Relaxed structures from a DFT study of Mn on Fe's site at the 1/2⟨111⟩ screw dislocation in Fe (Im-3m)

They can include metastable forms and reference structures, such as a clean host or a free molecule. Learned potentials proposed many of the starting structures, and made any amorphous part.

The defect in the perfect supercell (Fe215Mn, net moment 478.1 μB), relaxed in RPBE with the first 36 atoms held:
216
Lattice="18.6945 0 -0.8262 10.5157 18.2137 0 0 0 7.4357" pbc="T T T"
Fe 7.01 8.095 0
Fe 10.516 10.119 0
Fe 21.031 12.142 0
Fe 17.526 14.166 0
Fe 9.347 8.095 0.826
Fe 5.842 10.119 0.826
Fe 16.358 12.142 0.826
Fe 19.863 14.166 0.826
Fe 8.179 6.071 1.652
Fe 8.179 10.119 1.652
Fe 18.695 12.142 1.652
Fe 18.695 16.19 1.652
Fe 7.01 8.095 2.479
Fe 10.516 10.119 2.479
Fe 21.031 12.142 2.479
Fe 17.526 14.166 2.479
Fe 9.347 8.095 3.305
Fe 5.842 10.119 3.305
Fe 16.358 12.142 3.305
Fe 19.863 14.166 3.305
Fe 8.179 6.071 4.131
Fe 8.179 10.119 4.131
Fe 18.695 12.142 4.131
Fe 18.695 16.19 4.131
Fe 7.01 8.095 4.957
Fe 10.516 10.119 4.957
Fe 21.031 12.142 4.957
Fe 17.526 14.166 4.957
Fe 9.347 8.095 5.783
Fe 5.842 10.119 5.783
Fe 16.358 12.142 5.783
Fe 19.863 14.166 5.783
Fe 8.179 6.071 6.61
Fe 8.179 10.119 6.61
Fe 18.695 12.142 6.61
Fe 18.695 16.19 6.61
Fe 7.011 0 0
Fe 14.02 -0.001 0
Fe 3.502 2.024 0
Fe 10.514 2.023 -0.001
Mn 17.526 2.023 0
Fe 7.011 4.048 0
Fe 14.02 4.048 0
Fe 3.509 6.074 -0.001
Fe 10.514 6.072 0
Fe 17.526 6.073 0
Fe 14.02 8.097 0.001
Fe 21.033 8.097 -0.001
Fe 17.526 10.12 0
Fe 7.01 12.141 0
Fe 14.022 12.142 -0.001
Fe 10.516 14.161 -0.001
Fe 24.535 14.164 0.001
Fe 14.025 16.187 -0.001
Fe 21.03 16.189 0
Fe 2.338 -0.001 0.826
Fe 9.347 -0.001 0.826
Fe 5.844 2.024 0.827
Fe 12.856 2.023 0.826
Fe 2.338 4.049 0.826
Fe 9.347 4.048 0.826
Fe 16.351 4.061 0.832
Fe 5.843 6.072 0.826
Fe 12.849 6.074 0.827
Fe 19.862 6.07 0.826
Fe 16.357 8.1 0.827
Fe 12.852 10.12 0.827
Fe 19.863 10.12 0.826
Fe 9.348 12.14 0.826
Fe 23.367 12.141 0.827
Fe 12.854 14.164 0.825
Fe 9.347 16.188 0.826
Fe 16.359 16.189 0.826
Fe 23.365 16.186 0.827
Fe 26.866 18.2 0.832
Fe 18.692 0.004 1.646
Fe 15.195 2.023 1.645
Fe 18.692 4.044 1.646
Fe 4.678 -0.002 1.653
Fe 11.683 -0.001 1.652
Fe 1.183 2.024 1.659
Fe 8.18 2.024 1.653
Fe 4.678 4.049 1.653
Fe 11.683 4.048 1.652
Fe 15.184 6.08 1.656
Fe 4.675 8.096 1.652
Fe 11.683 8.097 1.653
Fe 18.695 8.097 1.652
Fe 15.189 10.121 1.653
Fe 22.2 10.119 1.652
Fe 11.684 12.142 1.652
Fe 8.178 14.161 1.653
Fe 15.19 14.165 1.652
Fe 22.198 14.164 1.653
Fe 11.683 16.192 1.652
Fe 25.7 16.18 1.656
Fe 7.012 -0.001 2.479
Fe 14.023 0.002 2.477
Fe 3.515 2.024 2.482
Fe 10.515 2.023 2.477
Fe 17.526 2.025 2.488
Fe 7.011 4.048 2.479
Fe 14.023 4.045 2.477
Fe 21.029 4.048 2.477
Fe 3.507 6.073 2.478
Fe 10.514 6.072 2.478
Fe 17.528 6.069 2.477
Fe 14.018 8.101 2.482
Fe 21.033 8.097 2.477
Fe 17.526 10.12 2.479
Fe 7.01 12.14 2.479
Fe 14.021 12.142 2.478
Fe 10.516 14.164 2.478
Fe 24.533 14.159 2.481
Fe 14.022 16.189 2.478
Fe 21.03 16.189 2.479
Fe 2.334 0 3.303
Fe 9.347 -0.001 3.304
Fe 16.357 -0.001 3.308
Fe 5.849 2.024 3.308
Fe 12.85 2.023 3.301
Fe 9.346 4.048 3.304
Fe 16.357 4.048 3.309
Fe 5.843 6.072 3.305
Fe 12.851 6.073 3.305
Fe 19.864 6.074 3.301
Fe 16.357 8.097 3.306
Fe 12.852 10.12 3.305
Fe 19.863 10.12 3.304
Fe 9.347 12.141 3.305
Fe 23.367 12.14 3.306
Fe 12.854 14.164 3.303
Fe 9.349 16.191 3.303
Fe 16.359 16.189 3.305
Fe 23.367 16.188 3.305
Fe 4.676 -0.001 4.132
Fe 11.682 -0.001 4.13
Fe 1.169 2.024 4.135
Fe 8.179 2.024 4.131
Fe 15.189 2.023 4.127
Fe 4.676 4.048 4.132
Fe 11.682 4.048 4.13
Fe 18.695 4.048 4.128
Fe 15.188 6.073 4.134
Fe 4.675 8.097 4.13
Fe 11.683 8.096 4.132
Fe 18.695 8.097 4.13
Fe 15.189 10.12 4.132
Fe 22.201 10.121 4.13
Fe 11.685 12.141 4.13
Fe 8.178 14.163 4.132
Fe 15.19 14.165 4.13
Fe 22.198 14.164 4.132
Fe 11.686 16.188 4.128
Fe 25.704 16.187 4.134
Fe 17.526 2.023 4.948
Fe 0.001 -0.001 4.953
Fe 7.012 0 4.958
Fe 14.024 -0.001 4.958
Fe 3.508 2.024 4.961
Fe 10.509 2.023 4.954
Fe 7.011 4.048 4.958
Fe 14.024 4.047 4.959
Fe 3.507 6.073 4.957
Fe 10.515 6.072 4.957
Fe 17.525 6.069 4.959
Fe 14.02 8.097 4.958
Fe 21.035 8.101 4.955
Fe 17.526 10.12 4.957
Fe 7.01 12.141 4.958
Fe 14.022 12.141 4.956
Fe 10.516 14.164 4.956
Fe 24.535 14.164 4.958
Fe 14.023 16.189 4.956
Fe 21.03 16.189 4.957
Fe 28.041 16.192 4.958
Fe 2.335 0.002 5.785
Fe 9.347 -0.001 5.783
Fe 16.36 0.003 5.79
Fe 5.843 2.024 5.785
Fe 12.843 2.023 5.779
Fe 19.858 2.024 5.791
Fe 2.335 4.045 5.785
Fe 9.346 4.048 5.783
Fe 16.36 4.043 5.79
Fe 5.843 6.072 5.783
Fe 12.851 6.072 5.784
Fe 19.868 6.081 5.78
Fe 16.358 8.097 5.784
Fe 12.852 10.119 5.783
Fe 19.864 10.121 5.783
Fe 9.347 12.141 5.783
Fe 23.368 12.142 5.784
Fe 12.856 14.16 5.78
Fe 16.359 16.189 5.783
Fe 23.367 16.188 5.784
Fe 4.675 -0.001 6.61
Fe 8.178 2.024 6.609
Fe 15.175 2.023 6.603
Fe 4.675 4.048 6.61
Fe 11.68 4.049 6.609
Fe 18.702 4.061 6.604
Fe 15.19 6.069 6.61
Fe 4.675 8.097 6.609
Fe 11.683 8.096 6.61
Fe 18.695 8.1 6.609
Fe 15.189 10.119 6.61
Fe 22.201 10.12 6.609
Fe 11.685 12.14 6.609
Fe 8.179 14.164 6.61
Fe 15.191 14.165 6.609
Fe 22.199 14.165 6.61
Fe 11.689 16.181 6.606
Fe 25.706 16.191 6.61
Fe 22.196 18.211 6.609
Fe 10.523 18.2 7.43
